Relaxed structures: P63mc BeO(10-10) on R-3m RbYS2(10-14)

6 cells of BeO(10-10) on 2 of RbYS2(10-14), with [1-210] along [1-210]; the film is strained by +2.3% and +0.4% in the plane and −0.4% along its normal. The learned potential PET-MAD placed the film on the substrate, for up to three pairs of terminations. DFT then relaxed up to 6 Å on each side of the interface, with the rest of the substrate held and the rest of the film rigid, and the same atoms of each slab alone.

The interface (84 Be, 84 O, 14 Rb, 28 S and 14 Y atoms), relaxed in r2SCAN+rVV10:
224
Lattice="8.095 0 0 0 8.9362 0 0 0 50.4" pbc="T T F"
S 2.026 0.532 7.732
S 6.073 0.532 7.732
Rb 0.006 6.787 7.691
Rb 4.053 6.787 7.691
Y -0.001 2.256 8.167
Y 4.047 2.256 8.167
S 2.025 4.167 8.156
S 6.072 4.167 8.156
S 0.001 2.355 10.805
S 4.048 2.355 10.805
Y 2.023 4.265 10.915
Y 6.071 4.265 10.915
Rb 2.026 8.656 10.907
Rb 6.073 8.656 10.907
S 0 6.103 11.128
S 4.047 6.103 11.128
S 2.024 4.202 13.695
S 6.071 4.202 13.695
Rb 0 1.603 13.919
Rb 4.048 1.603 13.919
Y 0 6.071 13.919
Y 4.048 6.071 13.919
S 2.024 7.941 14.143
S 6.071 7.941 14.143
S 0 6.035 16.683
S 4.048 6.035 16.683
Rb 2.024 3.437 16.907
Rb 6.071 3.437 16.907
Y 2.024 7.905 16.907
Y 6.071 7.905 16.907
S 0 0.838 17.13
S 4.048 0.838 17.13
S 2.024 7.868 19.671
S 6.071 7.868 19.671
Y 0 0.802 19.894
Y 4.048 0.802 19.894
Rb 0 5.27 19.894
Rb 4.048 5.27 19.894
S 2.024 2.671 20.118
S 6.071 2.671 20.118
S 4.05 0.745 22.628
S 0.002 0.76 22.61
Y 2.048 2.61 22.895
Y 6.051 2.61 22.895
Rb 2.051 7.067 22.864
Rb 6.049 7.067 22.864
S 0.003 4.463 23.102
S 4.05 4.449 23.198
S 2.024 2.517 25.703
S 6.08 2.517 25.704
Rb 0.004 8.895 25.656
Y 0.005 4.467 25.815
Rb 4.053 8.915 25.762
S 2.066 6.312 26.025
S 6.04 6.311 26.024
Y 4.053 4.434 26.065
O 0.009 4.069 28.114
Be 2.647 6.962 28.134
Be 5.467 6.962 28.133
Be 2.68 2.508 28.228
Be 5.434 2.509 28.225
O 2.759 4.078 28.19
O 5.355 4.078 28.19
O 2.702 8.531 28.206
O 5.412 8.531 28.205
O 0.01 8.511 28.269
Be 0.01 2.53 28.401
Be 0.01 7.002 28.452
O 4.057 1.86 28.795
O 4.057 6.326 28.814
Be 1.378 0.143 28.874
Be 4.057 0.128 28.858
Be 6.736 0.143 28.874
O 1.353 1.873 28.882
O 6.762 1.873 28.881
Be 1.395 4.661 28.861
Be 4.057 4.664 28.949
Be 6.719 4.661 28.861
O 1.348 6.314 28.941
O 6.767 6.314 28.94
Be 4.058 2.42 30.447
Be 4.057 6.901 30.421
Be 1.369 2.422 30.488
Be 6.745 2.422 30.487
O 1.357 4.091 30.451
O 4.057 4.094 30.487
O 6.758 4.091 30.451
Be 1.376 6.895 30.499
Be 6.739 6.895 30.498
O 1.364 8.564 30.494
O 4.057 8.565 30.473
O 6.751 8.564 30.494
Be 0.01 0.17 31.227
Be 2.713 0.168 31.224
Be 5.401 0.168 31.224
O 0.01 1.868 31.219
O 2.716 1.866 31.209
O 5.399 1.865 31.209
Be 2.706 4.65 31.231
Be 5.408 4.65 31.231
Be 0.01 4.651 31.221
O 0.01 6.33 31.237
O 2.72 6.327 31.219
O 5.395 6.327 31.219
Be 0.01 2.42 32.775
Be 2.708 2.42 32.775
Be 5.406 2.42 32.775
O 0.01 4.096 32.778
O 2.708 4.096 32.778
O 5.407 4.096 32.778
Be 0.01 6.888 32.775
Be 2.708 6.888 32.775
Be 5.406 6.888 32.775
O 0.01 8.565 32.778
O 2.708 8.565 32.778
O 5.407 8.565 32.778
Be 1.359 0.186 33.547
Be 4.057 0.186 33.547
Be 6.755 0.186 33.547
O 1.359 1.863 33.544
O 4.057 1.863 33.544
O 6.756 1.863 33.544
Be 1.359 4.654 33.547
Be 4.057 4.654 33.547
Be 6.755 4.654 33.547
O 1.359 6.331 33.544
O 4.057 6.331 33.544
O 6.756 6.331 33.544
Be 1.359 2.42 35.093
Be 4.057 2.42 35.093
Be 6.755 2.42 35.093
O 1.359 4.096 35.095
O 4.057 4.096 35.095
O 6.756 4.096 35.095
Be 1.359 6.888 35.093
Be 4.057 6.888 35.093
Be 6.755 6.888 35.093
O 1.359 8.565 35.095
O 4.057 8.565 35.095
O 6.756 8.565 35.095
Be 0.01 0.186 35.865
Be 2.708 0.186 35.865
Be 5.406 0.186 35.865
O 0.01 1.863 35.862
O 2.708 1.863 35.862
O 5.407 1.863 35.862
Be 0.01 4.654 35.865
Be 2.708 4.654 35.865
Be 5.406 4.654 35.865
O 0.01 6.331 35.862
O 2.708 6.331 35.862
O 5.407 6.331 35.862
Be 0.01 2.42 37.411
Be 2.708 2.42 37.411
Be 5.406 2.42 37.411
O 0.01 4.096 37.413
O 2.708 4.096 37.413
O 5.407 4.096 37.413
Be 0.01 6.888 37.411
Be 2.708 6.888 37.411
Be 5.406 6.888 37.411
O 0.01 8.565 37.413
O 2.708 8.565 37.413
O 5.407 8.565 37.413
Be 1.359 0.186 38.183
Be 4.057 0.186 38.183
Be 6.755 0.186 38.183
O 1.359 1.863 38.18
O 4.057 1.863 38.18
O 6.756 1.863 38.18
Be 1.359 4.654 38.183
Be 4.057 4.654 38.183
Be 6.755 4.654 38.183
O 1.359 6.331 38.18
O 4.057 6.331 38.18
O 6.756 6.331 38.18
Be 1.358 2.404 39.737
Be 4.056 2.404 39.737
Be 6.755 2.404 39.737
O 1.359 4.094 39.736
O 4.057 4.094 39.736
O 6.756 4.094 39.736
Be 1.358 6.872 39.737
Be 4.056 6.872 39.737
Be 6.755 6.872 39.737
O 1.359 8.562 39.736
O 4.057 8.562 39.736
O 6.756 8.562 39.736
Be 0.009 0.199 40.453
Be 2.708 0.199 40.453
Be 5.406 0.199 40.453
O 0.009 1.855 40.477
O 2.707 1.855 40.477
O 5.405 1.855 40.477
Be 0.009 4.668 40.453
Be 2.708 4.668 40.453
Be 5.406 4.668 40.453
O 0.009 6.323 40.477
O 2.707 6.323 40.477
O 5.405 6.323 40.477
Be 0.009 2.397 42.133
Be 2.707 2.397 42.133
Be 5.405 2.397 42.133
O 0.008 4.092 42.083
O 2.707 4.092 42.083
O 5.405 4.092 42.083
Be 0.009 6.865 42.133
Be 2.707 6.865 42.133
Be 5.405 6.865 42.133
O 0.008 8.56 42.083
O 2.707 8.56 42.083
O 5.405 8.56 42.083
Be 1.357 0.33 42.537
Be 4.056 0.33 42.537
Be 6.754 0.33 42.537
Be 1.357 4.799 42.537
Be 4.056 4.799 42.537
Be 6.754 4.799 42.537
O 1.358 1.824 42.747
O 4.056 1.824 42.747
O 6.754 1.824 42.747
O 1.358 6.292 42.747
O 4.056 6.292 42.747
O 6.754 6.292 42.747

The strained slab of P63mc BeO(10-10) alone (84 Be and 84 O atoms), relaxed in r2SCAN+rVV10:
168
Lattice="8.095 0 0 0 8.9362 0 0 0 28" pbc="T T F"
O 0.012 4.055 6.723
O 2.71 4.055 6.723
O 5.408 4.055 6.723
O 0.012 8.523 6.723
O 2.71 8.523 6.723
O 5.409 8.523 6.723
Be 0.012 2.563 6.924
Be 2.71 2.563 6.924
Be 5.408 2.563 6.924
Be 0.012 7.031 6.924
Be 2.71 7.031 6.924
Be 5.409 7.031 6.924
Be 1.361 0.161 7.329
Be 4.059 0.161 7.329
Be 6.758 0.161 7.329
Be 1.361 4.629 7.329
Be 4.059 4.629 7.329
Be 6.758 4.629 7.329
O 1.361 1.86 7.385
O 4.059 1.86 7.385
O 6.758 1.86 7.385
O 1.361 6.328 7.385
O 4.059 6.328 7.385
O 6.758 6.328 7.385
Be 1.361 2.429 9.018
Be 4.059 2.429 9.018
Be 6.758 2.429 9.018
O 1.361 4.087 8.998
O 4.06 4.087 8.999
O 6.758 4.087 8.998
Be 1.361 6.897 9.018
Be 4.06 6.897 9.018
Be 6.758 6.897 9.018
O 1.361 8.555 8.998
O 4.06 8.555 8.998
O 6.758 8.555 8.999
Be 0.012 0.164 9.737
Be 2.711 0.164 9.737
Be 5.409 0.164 9.737
O 0.012 1.859 9.739
O 2.71 1.858 9.739
O 5.409 1.858 9.739
Be 0.012 4.632 9.737
Be 2.711 4.632 9.737
Be 5.409 4.632 9.737
O 0.012 6.327 9.739
O 2.711 6.327 9.739
O 5.409 6.327 9.739
Be 0.012 2.415 11.296
Be 2.711 2.415 11.296
Be 5.409 2.415 11.296
O 0.013 4.092 11.299
O 2.711 4.092 11.299
O 5.409 4.092 11.299
Be 0.012 6.883 11.296
Be 2.711 6.883 11.296
Be 5.409 6.883 11.296
O 0.013 8.56 11.299
O 2.711 8.56 11.299
O 5.409 8.56 11.299
Be 1.361 0.181 12.068
Be 4.06 0.181 12.068
Be 6.758 0.181 12.068
O 1.362 1.858 12.066
O 4.06 1.858 12.066
O 6.758 1.858 12.066
Be 1.361 4.649 12.068
Be 4.06 4.649 12.068
Be 6.758 4.649 12.068
O 1.362 6.326 12.066
O 4.06 6.326 12.066
O 6.758 6.326 12.066
Be 1.361 2.415 13.614
Be 4.06 2.415 13.614
Be 6.758 2.415 13.614
O 1.362 4.092 13.617
O 4.06 4.092 13.617
O 6.758 4.092 13.617
Be 1.361 6.883 13.614
Be 4.06 6.883 13.614
Be 6.758 6.883 13.614
O 1.362 8.56 13.617
O 4.06 8.56 13.617
O 6.758 8.56 13.617
Be 0.012 0.181 14.386
Be 2.711 0.181 14.386
Be 5.409 0.181 14.386
O 0.013 1.858 14.384
O 2.711 1.858 14.384
O 5.409 1.858 14.384
Be 0.012 4.649 14.386
Be 2.711 4.649 14.386
Be 5.409 4.649 14.386
O 0.013 6.326 14.384
O 2.711 6.326 14.384
O 5.409 6.326 14.384
Be 0.012 2.415 15.932
Be 2.711 2.415 15.932
Be 5.409 2.415 15.932
O 0.013 4.092 15.935
O 2.711 4.092 15.935
O 5.409 4.092 15.935
Be 0.012 6.883 15.932
Be 2.711 6.883 15.932
Be 5.409 6.883 15.932
O 0.013 8.56 15.935
O 2.711 8.56 15.935
O 5.409 8.56 15.935
Be 1.361 0.181 16.704
Be 4.06 0.181 16.704
Be 6.758 0.181 16.704
O 1.362 1.858 16.702
O 4.06 1.858 16.702
O 6.758 1.858 16.702
Be 1.361 4.649 16.704
Be 4.06 4.649 16.704
Be 6.758 4.649 16.704
O 1.362 6.326 16.702
O 4.06 6.326 16.702
O 6.758 6.326 16.702
Be 1.361 2.4 18.258
Be 4.059 2.4 18.258
Be 6.758 2.4 18.258
O 1.362 4.09 18.257
O 4.06 4.09 18.257
O 6.758 4.09 18.257
Be 1.361 6.868 18.258
Be 4.059 6.868 18.258
Be 6.758 6.868 18.258
O 1.362 8.558 18.257
O 4.06 8.558 18.257
O 6.758 8.558 18.257
Be 0.012 0.195 18.975
Be 2.711 0.195 18.975
Be 5.409 0.195 18.975
O 0.011 1.851 18.999
O 2.71 1.851 18.999
O 5.408 1.851 18.999
Be 0.012 4.663 18.975
Be 2.711 4.663 18.975
Be 5.409 4.663 18.975
O 0.011 6.319 18.999
O 2.71 6.319 18.999
O 5.408 6.319 18.999
O 0.011 4.087 20.604
O 2.709 4.087 20.604
O 5.408 4.087 20.604
O 0.011 8.555 20.604
O 2.709 8.555 20.604
O 5.408 8.555 20.604
Be 0.011 2.392 20.655
Be 2.71 2.392 20.655
Be 5.408 2.392 20.655
Be 0.011 6.86 20.655
Be 2.71 6.86 20.655
Be 5.408 6.86 20.655
Be 1.36 0.326 21.058
Be 4.058 0.326 21.058
Be 6.756 0.326 21.058
Be 1.36 4.794 21.058
Be 4.058 4.794 21.058
Be 6.756 4.794 21.058
O 1.36 1.819 21.268
O 4.059 1.819 21.268
O 6.757 1.819 21.268
O 1.36 6.287 21.268
O 4.059 6.287 21.268
O 6.757 6.287 21.268
